Relaxed structures: P4/mbm Mo3B2(100) on R-3m As(0001)

6 cells of Mo3B2(100) on 10 of As(0001), with [001] along [10-10]; the film is strained by +4.4% and +3.8% in the plane and −2.2% along its normal. The learned potential PET-MAD placed the film on the substrate, for up to three pairs of terminations. DFT then relaxed up to 6 Å on each side of the interface, with the rest of the substrate held and the rest of the film rigid, and the same atoms of each slab alone.

The interface (80 As, 48 B and 72 Mo atoms), relaxed in r2SCAN+rVV10:
200
Lattice="0 6.5218 0 -18.8267 0 0 0 0 38.4" pbc="T T F"
As -18.822 0.003 6.717
As -15.056 0.003 6.717
As -11.291 0.003 6.717
As -7.526 0.003 6.717
As -3.76 0.003 6.717
As -16.939 3.264 6.717
As -13.174 3.264 6.717
As -9.409 3.264 6.717
As -5.643 3.264 6.717
As -1.878 3.264 6.717
As -16.94 1.09 8.01
As -13.175 1.09 8.01
As -9.409 1.09 8.01
As -5.644 1.09 8.01
As -1.879 1.09 8.01
As -18.823 4.351 8.01
As -15.057 4.351 8.01
As -11.292 4.351 8.01
As -7.527 4.351 8.01
As -3.761 4.351 8.01
As -15.061 2.174 10.308
As -11.295 2.174 10.308
As -7.53 2.174 10.308
As -3.765 2.174 10.308
As 0.001 2.174 10.308
As -16.944 5.435 10.308
As -13.178 5.435 10.308
As -9.413 5.435 10.308
As -5.647 5.435 10.308
As -1.882 5.435 10.308
As -15.061 0 11.588
As -11.296 0 11.588
As -7.531 0 11.588
As -3.765 0 11.588
As 0 0 11.588
As -16.944 3.261 11.588
As -13.179 3.261 11.588
As -9.413 3.261 11.588
As -5.648 3.261 11.588
As -1.883 3.261 11.588
As -16.944 1.087 13.88
As -13.179 1.087 13.88
As -9.413 1.087 13.88
As -5.648 1.087 13.88
As -1.883 1.087 13.88
As -15.061 4.348 13.88
As -11.296 4.348 13.88
As -7.531 4.348 13.88
As -3.765 4.348 13.88
As 0 4.348 13.88
As -18.823 2.16 15.192
As -15.061 2.172 15.192
As -11.291 2.177 15.176
As -7.531 2.177 15.184
As -3.769 2.191 15.173
As -16.939 5.415 15.165
As -13.182 5.434 15.178
As -9.413 5.434 15.193
As -5.641 5.432 15.186
As -1.87 5.442 15.154
As -18.773 6.39 17.382
As -17.381 3.174 17.845
As -3.272 0.394 17.891
As -3.017 4.453 17.865
As -9.085 3.465 18.081
As -16.399 6.456 18.074
As -12.08 1.032 18.58
As -0.615 4.319 18.682
As -7.213 4.894 18.682
As -8.061 1.168 18.774
As -1.19 1.372 18.835
As -5.905 2.815 18.964
As -13.831 2.698 19.527
As -13.725 5.834 19.516
As -17.06 1.536 19.759
As -16.6 4.538 19.786
As -10.4 4.193 20.045
As -4.188 0.892 20.094
As -10.172 0.991 20.099
As -3.95 4.209 20.106
Mo -6.513 1.126 21.051
Mo -6.384 4.258 21.134
Mo -12.598 1.01 21.247
Mo -0.167 1.019 21.232
Mo -12.611 4.261 21.206
Mo -0.045 4.324 21.219
B -14.248 2.626 21.596
B -7.998 2.678 21.637
B -14.265 5.924 21.585
B -7.941 5.906 21.59
B -1.666 5.88 21.622
B -1.631 2.661 21.65
Mo -16.6 2.64 21.972
Mo -3.962 2.583 21.97
Mo -10.337 2.652 22.013
Mo -16.687 5.896 22.016
Mo -10.281 5.853 21.963
Mo -4.079 5.853 21.984
B -6.512 2.634 22.719
B -6.517 5.94 22.709
B -12.843 2.639 22.784
B -0.223 2.656 22.781
B -12.843 5.899 22.771
B -0.265 5.894 22.795
Mo -14.729 1.015 23.188
Mo -8.38 0.995 23.197
Mo -2.128 0.98 23.235
Mo -14.693 4.282 23.18
Mo -8.354 4.306 23.187
Mo -2.104 4.261 23.221
Mo -17.741 1.035 23.981
Mo -11.518 0.999 23.993
Mo -5.222 0.99 23.975
Mo -17.729 4.3 23.981
Mo -11.488 4.265 23.991
Mo -5.215 4.259 23.985
B -9.727 2.641 24.348
B -9.748 5.901 24.341
B -3.457 2.636 24.35
B -16.011 2.654 24.353
B -16.006 5.911 24.36
B -3.462 5.886 24.352
Mo -13.56 2.636 25.024
Mo -7.26 2.635 25.015
Mo -0.992 2.631 25.037
Mo -13.551 5.903 25.024
Mo -7.26 5.896 25.026
Mo -0.988 5.894 25.045
B -11.123 2.636 25.658
B -4.853 2.632 25.652
B -17.407 2.652 25.662
B -17.399 5.916 25.663
B -11.127 5.896 25.662
B -4.848 5.894 25.653
Mo -15.594 1.014 26.085
Mo -9.33 1.011 26.081
Mo -3.06 1.004 26.087
Mo -15.591 4.274 26.092
Mo -9.329 4.27 26.082
Mo -3.052 4.27 26.092
Mo -18.739 1.01 26.944
Mo -12.463 1.01 26.944
Mo -6.188 1.01 26.944
Mo -18.739 4.271 26.944
Mo -12.463 4.271 26.944
Mo -6.188 4.271 26.944
B -14.239 2.639 27.289
B -7.963 2.639 27.289
B -1.688 2.639 27.289
B -14.239 5.9 27.289
B -7.963 5.9 27.289
B -1.688 5.9 27.289
Mo -16.701 2.639 27.929
Mo -10.425 2.639 27.929
Mo -4.15 2.639 27.929
Mo -16.701 5.9 27.929
Mo -10.425 5.9 27.929
Mo -4.15 5.9 27.929
B -12.861 2.641 28.633
B -6.586 2.641 28.633
B -0.31 2.641 28.633
B -12.861 5.902 28.633
B -6.586 5.902 28.633
B -0.31 5.902 28.633
Mo -14.593 1.008 28.996
Mo -8.318 1.008 28.996
Mo -2.042 1.008 28.996
Mo -14.593 4.269 28.996
Mo -8.318 4.269 28.996
Mo -2.042 4.269 28.996
Mo -17.841 1.014 29.871
Mo -11.566 1.014 29.871
Mo -5.29 1.014 29.871
Mo -17.841 4.275 29.871
Mo -11.566 4.275 29.871
Mo -5.29 4.275 29.871
B -15.936 2.64 30.131
B -9.66 2.64 30.131
B -3.385 2.64 30.131
B -15.936 5.901 30.131
B -9.66 5.901 30.131
B -3.385 5.901 30.131
Mo -13.54 2.638 30.932
Mo -7.265 2.638 30.932
Mo -0.989 2.638 30.932
Mo -13.54 5.899 30.932
Mo -7.265 5.899 30.932
Mo -0.989 5.899 30.932
B -17.19 2.643 31.384
B -10.914 2.643 31.384
B -4.639 2.643 31.384
B -17.19 5.904 31.384
B -10.914 5.904 31.384
B -4.639 5.904 31.384
Mo -15.691 1.011 31.67
Mo -9.415 1.011 31.67
Mo -3.14 1.011 31.67
Mo -15.691 4.272 31.67
Mo -9.415 4.272 31.67
Mo -3.14 4.272 31.67

The strained slab of P4/mbm Mo3B2(100) alone (48 B and 72 Mo atoms), relaxed in r2SCAN+rVV10:
120
Lattice="0 6.5218 0 -18.8267 0 0 0 0 24" pbc="T T F"
Mo -18.816 1.02 6.848
Mo -12.541 1.02 6.848
Mo -6.265 1.019 6.848
Mo -18.816 4.28 6.848
Mo -12.541 4.28 6.848
Mo -6.265 4.28 6.848
B -14.092 2.649 7.139
B -7.816 2.649 7.139
B -1.541 2.649 7.139
B -14.092 5.91 7.139
B -7.816 5.91 7.139
B -1.541 5.91 7.139
Mo -16.657 2.648 7.547
Mo -10.381 2.649 7.547
Mo -4.106 2.649 7.547
Mo -16.657 5.909 7.547
Mo -10.381 5.909 7.547
Mo -4.106 5.91 7.547
B -12.797 2.65 8.372
B -6.521 2.649 8.372
B -0.246 2.65 8.372
B -12.797 5.91 8.372
B -6.521 5.91 8.372
B -0.246 5.91 8.372
Mo -14.755 1.019 8.658
Mo -8.479 1.019 8.659
Mo -2.204 1.019 8.658
Mo -14.755 4.28 8.658
Mo -8.479 4.28 8.659
Mo -2.204 4.28 8.658
Mo -17.745 1.019 9.497
Mo -11.469 1.019 9.497
Mo -5.194 1.019 9.497
Mo -17.745 4.28 9.497
Mo -11.469 4.28 9.497
Mo -5.194 4.28 9.497
B -16.011 2.649 9.874
B -9.735 2.649 9.874
B -3.46 2.649 9.874
B -16.011 5.91 9.874
B -9.735 5.91 9.874
B -3.46 5.91 9.874
Mo -13.565 2.649 10.548
Mo -7.29 2.649 10.548
Mo -1.014 2.649 10.548
Mo -13.565 5.91 10.548
Mo -7.29 5.91 10.548
Mo -1.014 5.91 10.548
B -17.419 2.649 11.189
B -11.143 2.649 11.189
B -4.868 2.649 11.189
B -17.419 5.91 11.189
B -11.143 5.91 11.189
B -4.868 5.91 11.189
Mo -15.615 1.019 11.589
Mo -9.339 1.019 11.589
Mo -3.063 1.019 11.589
Mo -15.615 4.28 11.589
Mo -9.339 4.28 11.589
Mo -3.063 4.28 11.589
Mo -18.756 1.019 12.455
Mo -12.48 1.019 12.455
Mo -6.205 1.019 12.455
Mo -18.756 4.28 12.455
Mo -12.48 4.28 12.455
Mo -6.205 4.28 12.455
B -14.256 2.649 12.8
B -7.981 2.649 12.8
B -1.705 2.649 12.8
B -14.256 5.91 12.8
B -7.981 5.91 12.8
B -1.705 5.91 12.8
Mo -16.718 2.649 13.441
Mo -10.443 2.649 13.441
Mo -4.167 2.649 13.441
Mo -16.718 5.909 13.441
Mo -10.443 5.909 13.441
Mo -4.167 5.909 13.441
B -12.879 2.65 14.144
B -6.603 2.65 14.144
B -0.328 2.65 14.144
B -12.879 5.911 14.144
B -6.603 5.911 14.144
B -0.328 5.911 14.144
Mo -14.611 1.018 14.508
Mo -8.335 1.018 14.508
Mo -2.059 1.018 14.508
Mo -14.611 4.279 14.508
Mo -8.335 4.279 14.508
Mo -2.059 4.279 14.508
Mo -17.859 1.023 15.382
Mo -11.583 1.023 15.382
Mo -5.307 1.023 15.382
Mo -17.859 4.284 15.382
Mo -11.583 4.284 15.382
Mo -5.307 4.284 15.382
B -15.953 2.649 15.643
B -9.678 2.649 15.643
B -3.402 2.649 15.643
B -15.953 5.91 15.643
B -9.678 5.91 15.643
B -3.402 5.91 15.643
Mo -13.558 2.648 16.444
Mo -7.282 2.648 16.444
Mo -1.007 2.648 16.444
Mo -13.558 5.909 16.444
Mo -7.282 5.909 16.444
Mo -1.007 5.909 16.444
B -17.207 2.652 16.895
B -10.932 2.652 16.895
B -4.656 2.652 16.895
B -17.207 5.913 16.895
B -10.932 5.913 16.895
B -4.656 5.913 16.895
Mo -15.708 1.021 17.181
Mo -9.433 1.021 17.181
Mo -3.157 1.021 17.181
Mo -15.708 4.282 17.181
Mo -9.433 4.282 17.181
Mo -3.157 4.282 17.181

The interface (80 As, 48 B and 72 Mo atoms), relaxed in r2SCAN+rVV10:
200
Lattice="0 6.5218 0 -18.8267 0 0 0 0 38.4" pbc="T T F"
As -18.822 0.003 6.705
As -15.056 0.003 6.705
As -11.291 0.003 6.705
As -7.526 0.003 6.705
As -3.76 0.003 6.705
As -16.939 3.264 6.705
As -13.174 3.264 6.705
As -9.409 3.264 6.705
As -5.643 3.264 6.705
As -1.878 3.264 6.705
As -16.94 1.09 7.998
As -13.175 1.09 7.998
As -9.409 1.09 7.998
As -5.644 1.09 7.998
As -1.879 1.09 7.998
As -18.823 4.351 7.998
As -15.057 4.351 7.998
As -11.292 4.351 7.998
As -7.527 4.351 7.998
As -3.761 4.351 7.998
As -15.061 2.174 10.296
As -11.295 2.174 10.296
As -7.53 2.174 10.296
As -3.765 2.174 10.296
As 0.001 2.174 10.296
As -16.944 5.435 10.296
As -13.178 5.435 10.296
As -9.413 5.435 10.296
As -5.647 5.435 10.296
As -1.882 5.435 10.296
As -15.061 0 11.576
As -11.296 0 11.576
As -7.531 0 11.576
As -3.765 0 11.576
As 0 0 11.576
As -16.944 3.261 11.576
As -13.179 3.261 11.576
As -9.413 3.261 11.576
As -5.648 3.261 11.576
As -1.883 3.261 11.576
As -16.944 1.087 13.867
As -13.179 1.087 13.867
As -9.413 1.087 13.867
As -5.648 1.087 13.867
As -1.883 1.087 13.867
As -15.061 4.348 13.867
As -11.296 4.348 13.867
As -7.531 4.348 13.867
As -3.765 4.348 13.867
As 0 4.348 13.867
As -11.3 2.172 15.14
As -0.008 2.17 15.12
As -7.522 2.184 15.189
As -3.771 2.162 15.164
As -16.95 5.43 15.157
As -9.421 5.437 15.165
As -5.644 5.428 15.171
As -1.879 5.442 15.171
As -13.168 5.451 15.152
As -15.164 2.233 15.258
As -17.175 3.118 17.134
As -17.335 0.784 17.84
As -5.179 3.125 17.783
As -11.452 0.256 17.889
As -13.223 3.341 17.989
As -14.966 6.416 17.998
As -7.383 6.423 18.018
As -2.014 3.157 18.201
As -3.572 0.012 18.428
As -15.475 4.154 18.606
As -9.301 1.201 18.911
As -9.529 4.46 18.94
As -5.592 1.182 19.227
As -6.819 4.237 19.328
As -0.491 4.835 19.345
As -0.809 1.401 19.404
As -11.919 4.865 19.433
As -12.829 1.419 19.525
As -4.096 4.661 20.113
As -16.611 1.404 20.169
Mo -8.503 2.978 20.722
Mo -8.469 6.182 20.703
Mo -2.168 6.315 20.723
Mo -14.584 6.445 20.697
Mo -14.677 3.08 20.759
Mo -2.113 3.19 20.753
B -16.826 3.039 21.613
B -10.567 2.991 21.605
B -4.304 3.003 21.613
B -10.525 6.223 21.603
B -16.805 6.322 21.561
B -4.337 6.277 21.627
Mo -6.149 1.373 21.797
Mo -18.68 1.472 21.827
Mo -6.171 4.641 21.784
Mo -12.479 1.479 21.948
Mo -12.476 4.747 21.895
Mo -0.031 4.677 21.87
Mo -9.303 1.337 22.732
Mo -3.002 1.418 22.732
Mo -9.31 4.601 22.741
Mo -15.539 4.688 22.682
Mo -15.521 1.403 22.809
Mo -3.028 4.68 22.87
B -7.503 3.002 22.98
B -13.786 3.07 23.019
B -1.247 3.053 23.027
B -13.773 6.326 23.039
B -7.494 6.277 22.972
B -1.227 6.319 22.997
Mo -5.138 3.017 23.724
Mo -17.65 3.076 23.73
Mo -11.368 3.066 23.741
Mo -17.647 6.3 23.709
Mo -11.363 6.288 23.732
Mo -5.133 6.311 23.737
B -8.927 3.011 24.425
B -2.656 3.031 24.428
B -15.204 3.069 24.424
B -15.203 6.299 24.431
B -8.924 6.274 24.423
B -2.65 6.332 24.431
Mo -7.189 1.395 24.73
Mo -0.881 1.413 24.727
Mo -7.157 4.647 24.72
Mo -13.435 1.41 24.796
Mo -13.478 4.679 24.756
Mo -0.879 4.685 24.77
Mo -16.596 1.42 25.642
Mo -16.589 4.693 25.637
Mo -10.308 1.412 25.657
Mo -4.038 1.409 25.657
Mo -10.305 4.686 25.66
Mo -4.032 4.665 25.675
B -18.355 3.046 26.003
B -12.079 3.039 26.008
B -5.804 3.035 26.002
B -18.355 6.306 25.996
B -12.082 6.301 26.008
B -5.803 6.294 26.006
Mo -14.519 3.041 26.679
Mo -8.243 3.041 26.679
Mo -1.967 3.041 26.679
Mo -14.519 6.302 26.679
Mo -8.243 6.302 26.679
Mo -1.967 6.302 26.679
B -16.946 3.041 27.339
B -10.67 3.041 27.339
B -4.395 3.041 27.339
B -16.946 6.302 27.339
B -10.67 6.302 27.339
B -4.395 6.302 27.339
Mo -18.78 1.407 27.666
Mo -12.504 1.407 27.666
Mo -6.229 1.407 27.666
Mo -18.78 4.668 27.666
Mo -12.504 4.668 27.666
Mo -6.229 4.668 27.666
Mo -15.545 1.415 28.57
Mo -9.27 1.415 28.57
Mo -2.994 1.415 28.57
Mo -15.545 4.675 28.57
Mo -9.27 4.675 28.57
Mo -2.994 4.675 28.57
B -13.807 3.041 29.023
B -7.531 3.041 29.023
B -1.256 3.041 29.023
B -13.807 6.301 29.023
B -7.531 6.301 29.023
B -1.256 6.301 29.023
Mo -17.637 3.038 29.56
Mo -11.361 3.038 29.56
Mo -5.086 3.038 29.56
Mo -17.637 6.299 29.56
Mo -11.361 6.299 29.56
Mo -5.086 6.299 29.56
B -15.206 3.041 30.311
B -8.931 3.041 30.311
B -2.655 3.041 30.311
B -15.206 6.301 30.311
B -8.931 6.301 30.311
B -2.655 6.301 30.311
Mo -13.423 1.414 30.67
Mo -7.147 1.414 30.67
Mo -0.871 1.414 30.67
Mo -13.423 4.675 30.67
Mo -7.147 4.675 30.67
Mo -0.871 4.675 30.67
Mo -16.715 1.402 31.345
Mo -10.44 1.402 31.345
Mo -4.164 1.402 31.345
Mo -16.715 4.663 31.345
Mo -10.44 4.663 31.345
Mo -4.164 4.663 31.345
B -18.285 3.043 31.663
B -12.01 3.043 31.663
B -5.734 3.043 31.663
B -18.285 6.304 31.663
B -12.01 6.304 31.663
B -5.734 6.304 31.663

The strained slab of P4/mbm Mo3B2(100) alone (48 B and 72 Mo atoms), relaxed in r2SCAN+rVV10:
120
Lattice="0 6.5218 0 -18.8267 0 0 0 0 24" pbc="T T F"
Mo -14.561 3.019 6.626
Mo -8.285 3.022 6.626
Mo -2.01 3.018 6.626
Mo -14.561 6.282 6.626
Mo -8.286 6.279 6.626
Mo -2.01 6.284 6.626
B -16.796 3.019 7.311
B -10.52 3.019 7.311
B -4.244 3.019 7.311
B -16.796 6.28 7.311
B -10.52 6.28 7.311
B -4.245 6.28 7.311
Mo -18.774 1.389 7.621
Mo -12.498 1.39 7.621
Mo -6.223 1.39 7.621
Mo -18.775 4.651 7.621
Mo -12.499 4.651 7.621
Mo -6.224 4.651 7.621
Mo -15.532 1.389 8.392
Mo -9.257 1.389 8.392
Mo -2.981 1.389 8.392
Mo -15.532 4.65 8.392
Mo -9.257 4.65 8.392
Mo -2.981 4.65 8.392
B -13.765 3.02 8.775
B -7.489 3.019 8.775
B -1.214 3.02 8.775
B -13.765 6.28 8.775
B -7.489 6.281 8.775
B -1.214 6.28 8.775
Mo -17.617 3.02 9.43
Mo -11.341 3.019 9.43
Mo -5.066 3.02 9.43
Mo -17.617 6.28 9.43
Mo -11.341 6.28 9.43
Mo -5.066 6.28 9.43
B -15.177 3.02 10.138
B -8.901 3.019 10.138
B -2.626 3.02 10.138
B -15.177 6.28 10.138
B -8.901 6.28 10.138
B -2.626 6.28 10.138
Mo -13.439 1.39 10.464
Mo -7.163 1.39 10.464
Mo -0.888 1.39 10.464
Mo -13.439 4.651 10.464
Mo -7.164 4.651 10.464
Mo -0.888 4.651 10.464
Mo -16.575 1.389 11.348
Mo -10.299 1.389 11.348
Mo -4.023 1.389 11.348
Mo -16.574 4.65 11.348
Mo -10.299 4.65 11.348
Mo -4.023 4.65 11.348
B -18.336 3.019 11.718
B -12.06 3.019 11.718
B -5.785 3.019 11.718
B -18.336 6.28 11.718
B -12.06 6.279 11.718
B -5.785 6.279 11.718
Mo -14.5 3.02 12.388
Mo -8.224 3.02 12.388
Mo -1.948 3.02 12.388
Mo -14.5 6.281 12.388
Mo -8.224 6.281 12.388
Mo -1.948 6.281 12.388
B -16.927 3.02 13.048
B -10.651 3.02 13.048
B -4.376 3.02 13.048
B -16.927 6.281 13.048
B -10.651 6.281 13.048
B -4.376 6.281 13.048
Mo -18.761 1.386 13.374
Mo -12.485 1.386 13.374
Mo -6.21 1.386 13.374
Mo -18.761 4.647 13.374
Mo -12.485 4.647 13.374
Mo -6.21 4.647 13.374
Mo -15.526 1.393 14.279
Mo -9.251 1.393 14.279
Mo -2.975 1.393 14.279
Mo -15.526 4.654 14.279
Mo -9.251 4.654 14.279
Mo -2.975 4.654 14.279
B -13.788 3.019 14.732
B -7.512 3.019 14.732
B -1.237 3.019 14.732
B -13.788 6.28 14.732
B -7.512 6.28 14.732
B -1.237 6.28 14.732
Mo -17.618 3.017 15.269
Mo -11.342 3.017 15.269
Mo -5.067 3.017 15.269
Mo -17.618 6.278 15.269
Mo -11.342 6.278 15.269
Mo -5.067 6.278 15.269
B -15.187 3.019 16.02
B -8.912 3.019 16.02
B -2.636 3.019 16.02
B -15.187 6.28 16.02
B -8.912 6.28 16.02
B -2.636 6.28 16.02
Mo -13.404 1.393 16.38
Mo -7.128 1.393 16.38
Mo -0.853 1.393 16.38
Mo -13.404 4.654 16.38
Mo -7.128 4.654 16.38
Mo -0.853 4.654 16.38
Mo -16.696 1.381 17.054
Mo -10.421 1.381 17.054
Mo -4.145 1.381 17.054
Mo -16.696 4.642 17.054
Mo -10.421 4.642 17.054
Mo -4.145 4.642 17.054
B -18.266 3.022 17.372
B -11.991 3.022 17.372
B -5.715 3.022 17.372
B -18.266 6.283 17.372
B -11.991 6.283 17.372
B -5.715 6.283 17.372

The interface (80 As, 48 B and 72 Mo atoms), relaxed in r2SCAN+rVV10:
200
Lattice="0 6.5218 0 -18.8267 0 0 0 0 38.4" pbc="T T F"
As -18.822 0.003 6.847
As -15.056 0.003 6.847
As -11.291 0.003 6.847
As -7.526 0.003 6.847
As -3.76 0.003 6.847
As -16.939 3.264 6.847
As -13.174 3.264 6.847
As -9.409 3.264 6.847
As -5.643 3.264 6.847
As -1.878 3.264 6.847
As -16.94 1.09 8.141
As -13.175 1.09 8.141
As -9.409 1.09 8.141
As -5.644 1.09 8.141
As -1.879 1.09 8.141
As -18.823 4.351 8.141
As -15.057 4.351 8.141
As -11.292 4.351 8.141
As -7.527 4.351 8.141
As -3.761 4.351 8.141
As -15.061 2.174 10.439
As -11.295 2.174 10.439
As -7.53 2.174 10.439
As -3.765 2.174 10.439
As 0.001 2.174 10.439
As -16.944 5.435 10.439
As -13.178 5.435 10.439
As -9.413 5.435 10.439
As -5.647 5.435 10.439
As -1.882 5.435 10.439
As -15.061 0 11.719
As -11.296 0 11.719
As -7.531 0 11.719
As -3.765 0 11.719
As 0 0 11.719
As -16.944 3.261 11.719
As -13.179 3.261 11.719
As -9.413 3.261 11.719
As -5.648 3.261 11.719
As -1.883 3.261 11.719
As -16.944 1.087 14.01
As -13.179 1.087 14.01
As -9.413 1.087 14.01
As -5.648 1.087 14.01
As -1.883 1.087 14.01
As -15.061 4.348 14.01
As -11.296 4.348 14.01
As -7.531 4.348 14.01
As -3.765 4.348 14.01
As 0 4.348 14.01
As -18.822 2.173 15.278
As -15.052 2.179 15.277
As -11.32 2.194 15.304
As -7.524 2.172 15.302
As -3.777 2.199 15.299
As -16.983 5.42 15.345
As -9.417 5.441 15.302
As -5.639 5.424 15.29
As -13.187 5.452 15.32
As -1.785 5.457 15.35
As -0.081 0.06 17.37
As -11.199 0.236 17.681
As -13.407 3.43 17.66
As -16.735 3.479 17.832
As -15.067 0.136 17.866
As -2.511 0.252 17.91
As -1.742 3.334 18.015
As -9.498 3.409 18.003
As -7.795 0.002 18.133
As -18.641 4.618 18.791
As -13.135 1.27 18.894
As -11.578 4.552 18.857
As -5.558 0.718 19.122
As -5.295 3.575 19.075
As -15.023 4.666 19.282
As -3.121 4.858 19.319
As -9.474 1.333 19.37
As -16.774 1.544 19.65
As -8.389 4.75 19.696
As -1.975 1.668 19.764
B -4.73 6.452 20.928
B -4.623 3.189 20.952
B -17.143 6.42 21.012
B -17.18 3.153 21.055
B -10.954 3.167 21.074
B -10.966 6.432 21.069
Mo -6.379 4.729 21.232
Mo -12.493 4.801 21.211
Mo -6.452 1.548 21.345
Mo -0.026 1.562 21.337
Mo -0.006 4.817 21.328
Mo -12.614 1.521 21.372
Mo -9.53 1.557 21.936
Mo -15.737 4.799 21.945
Mo -3.204 1.612 22.002
Mo -9.483 4.841 22.004
Mo -3.24 4.867 21.964
Mo -15.739 1.559 22.06
B -13.993 3.177 22.383
B -7.75 3.185 22.411
B -1.45 3.234 22.398
B -13.998 6.447 22.368
B -1.449 6.441 22.39
B -7.751 6.464 22.405
Mo -17.85 3.236 23.137
Mo -5.318 3.175 23.06
Mo -17.844 6.393 23.112
Mo -5.337 6.513 23.058
Mo -11.588 3.204 23.162
Mo -11.598 6.437 23.158
B -15.408 3.204 23.681
B -9.149 3.198 23.675
B -2.874 3.216 23.658
B -15.406 6.43 23.668
B -9.154 6.46 23.676
B -2.883 6.471 23.653
Mo -13.67 1.569 24.139
Mo -7.413 1.564 24.141
Mo -1.089 1.567 24.128
Mo -13.669 4.823 24.099
Mo -7.35 4.831 24.113
Mo -1.155 4.838 24.124
Mo -16.757 1.56 25.02
Mo -10.48 1.56 25.023
Mo -4.221 1.558 25.03
Mo -16.749 4.825 25.017
Mo -10.467 4.82 25.031
Mo -4.231 4.82 25.016
B -18.574 6.463 25.346
B -6.017 6.462 25.337
B -18.578 3.192 25.354
B -12.306 3.195 25.357
B -6.018 3.199 25.351
B -12.307 6.458 25.359
Mo -14.738 3.196 26.017
Mo -8.462 3.196 26.017
Mo -2.187 3.196 26.017
Mo -14.738 6.457 26.017
Mo -8.462 6.457 26.017
Mo -2.187 6.457 26.017
B -17.179 3.196 26.686
B -10.904 3.196 26.686
B -4.628 3.196 26.686
B -17.179 6.456 26.686
B -10.904 6.456 26.686
B -4.628 6.456 26.686
Mo -12.682 1.565 27.025
Mo -6.406 1.565 27.025
Mo -0.131 1.565 27.025
Mo -12.682 4.826 27.025
Mo -6.406 4.826 27.025
Mo -0.131 4.826 27.025
Mo -15.798 1.565 27.934
Mo -9.522 1.565 27.934
Mo -3.246 1.565 27.934
Mo -15.798 4.826 27.934
Mo -9.522 4.826 27.934
Mo -3.246 4.826 27.934
B -14.053 3.195 28.252
B -7.778 3.195 28.252
B -1.502 3.195 28.252
B -14.053 6.456 28.252
B -7.778 6.456 28.252
B -1.502 6.456 28.252
Mo -17.885 3.196 28.955
Mo -11.609 3.196 28.955
Mo -5.333 3.196 28.955
Mo -17.885 6.456 28.955
Mo -11.609 6.456 28.955
Mo -5.333 6.456 28.955
B -15.5 3.193 29.652
B -9.225 3.193 29.652
B -2.949 3.193 29.652
B -15.5 6.454 29.652
B -9.225 6.454 29.652
B -2.949 6.454 29.652
Mo -13.729 1.561 29.998
Mo -7.453 1.561 29.998
Mo -1.178 1.561 29.998
Mo -13.729 4.822 29.998
Mo -7.453 4.822 29.998
Mo -1.178 4.822 29.998
Mo -16.845 1.563 30.746
Mo -10.569 1.563 30.746
Mo -4.294 1.563 30.746
Mo -16.845 4.824 30.746
Mo -10.569 4.824 30.746
Mo -4.294 4.824 30.746
B -18.711 3.189 31.113
B -12.435 3.189 31.113
B -6.159 3.189 31.113
B -18.711 6.45 31.113
B -12.435 6.45 31.113
B -6.159 6.45 31.113
Mo -14.597 3.198 31.765
Mo -8.322 3.198 31.765
Mo -2.046 3.198 31.765
Mo -14.597 6.459 31.765
Mo -8.322 6.459 31.765
Mo -2.046 6.459 31.765
